Relaxed structures: In0.3125Ga0.6875As/Al0.625Ga0.375As0.5625Sb0.4375 on In0.375Al0.625As(001)

Each layer is strained to the substrate's lattice, and an alloy is one quasirandom cell.

Bulk Al0.625Ga0.375As0.5625Sb0.4375, strained in its (001) plane (10 Al, 9 As, 6 Ga and 7 Sb atoms), relaxed in r2SCAN+rVV10:
32
Lattice="8.235 0 0 0 8.235 0 0 0 11.819" pbc="T T T"
Al 4.11 4.111 0.522
Al 4.018 0.011 0.636
Al 8.229 3.996 0.648
Al 0.116 0.1 0.763
As 2.118 0.02 2.182
Sb 6.136 0.018 2.203
Sb 2.102 4.101 2.198
Sb 6.12 4.101 2.208
Ga 2.164 1.951 3.69
Al 2.162 6.302 3.671
Ga 6.058 2.053 3.809
Ga 6.077 6.184 3.786
Sb 0.03 2.029 5.218
As 4.071 2.027 5.225
Sb 0.029 6.211 5.221
As 4.077 6.212 5.226
Al 4.011 4.103 6.566
Ga 4.107 0.02 6.672
Ga 8.231 0.003 6.845
Al 0.137 4.119 6.775
As 2.103 0.013 8.15
As 6.124 0.015 8.146
Sb 6.133 4.1 8.145
As 2.138 4.096 8.167
Al 2.165 6.182 9.497
Al 2.087 2.043 9.574
Al 6.055 6.291 9.604
Ga 6.158 1.954 9.658
As 0.034 2.009 11.011
As 4.091 2.022 11.022
Sb 0.026 6.205 11.034
As 4.074 6.216 11.034

A superlattice of the two layers (15 Al, 36 As, 24 Ga, 9 In and 12 Sb atoms), relaxed in r2SCAN:
96
Lattice="8.235 0 0 0 8.235 0 0 0 35.0007" pbc="T T T"
Ga 4.062 4.151 0.696
In 4.085 8.204 0.714
In 0.055 4.138 0.86
In 0.029 8.216 0.894
As 6.044 4.212 2.172
As 2.193 4.12 2.337
As 6.125 8.141 2.311
As 2.11 -0.001 2.427
In 6.136 2.093 3.701
Ga 6.133 6.143 3.677
Ga 2.1 6.161 3.744
Ga 2.109 2.073 3.754
As 8.208 6.153 5.044
As 0.083 2.069 5.15
As 4.145 6.167 5.118
As 4.041 2.061 5.234
Ga 4.122 4.149 6.518
Ga 8.231 4.143 6.476
Ga 4.124 8.197 6.513
Ga 8.229 8.197 6.475
As 2.051 4.215 7.815
As 2.063 8.133 7.838
As 6.168 0.001 7.897
As 6.183 4.115 7.873
In 2.076 2.074 9.288
Ga 6.16 2.077 9.278
Ga 2.069 6.157 9.261
Ga 6.165 6.159 9.259
As 0.008 6.17 10.575
As 8.131 2.061 10.697
As 4.108 6.087 10.657
As 4.22 2.159 10.783
Ga 4.128 4.166 12.206
In 8.223 4.159 12.212
In 0.002 8.191 12.194
In 4.119 8.199 12.197
As 2.148 4.123 13.69
As 6.082 4.237 13.694
As 6.182 8.118 13.75
As 2.057 0.004 13.78
Ga 2.072 2.081 15.104
In 6.172 2.063 15.145
Ga 2.07 6.161 15.102
Ga 6.166 6.176 15.184
As 0.031 6.168 16.528
As 4.088 6.191 16.525
As 4.004 2.044 16.591
As 0.119 2.061 16.599
Al 0.034 4.131 17.92
Al 4.079 4.131 17.861
Al 4.014 8.22 17.928
Al 0.117 8.215 17.953
As 2.09 8.21 19.425
Sb 6.16 8.23 19.435
Sb 2.087 4.14 19.518
Sb 6.141 4.119 19.455
Ga 2.129 1.93 20.909
Ga 6.078 2.049 21.021
Ga 6.071 6.184 21.038
Al 2.164 6.319 20.969
As 4.068 2.023 22.414
Sb 0.023 2.022 22.455
Sb 0.017 6.213 22.471
As 4.088 6.218 22.482
Al 4.017 4.09 23.779
Ga 4.113 0.037 23.887
Al 0.141 4.114 23.997
Ga 8.227 0.003 24.075
As 2.105 0.016 25.349
As 6.122 0.02 25.353
As 2.143 4.092 25.373
Sb 6.138 4.095 25.355
Al 2.162 6.187 26.685
Al 2.084 2.036 26.765
Al 6.057 6.296 26.796
Ga 6.162 1.948 26.855
As 0.036 1.99 28.194
As 4.091 2.015 28.188
Sb 0.027 6.221 28.224
As 4.072 6.226 28.203
Al 4.118 4.11 29.47
Al 4.014 0.017 29.621
Al 8.227 3.987 29.609
Al 0.126 0.107 29.792
Sb 2.11 4.095 31.117
Sb 6.117 4.095 31.144
As 2.146 0.045 31.199
Sb 6.113 0.026 31.194
Al 2.183 6.261 32.597
Ga 2.189 2.014 32.683
Ga 6.062 6.16 32.728
Ga 6.016 2.081 32.777
Sb 0.01 2.045 34.116
Sb 0.042 6.193 34.073
As 4.075 2.14 34.25
As 4.068 6.097 34.158
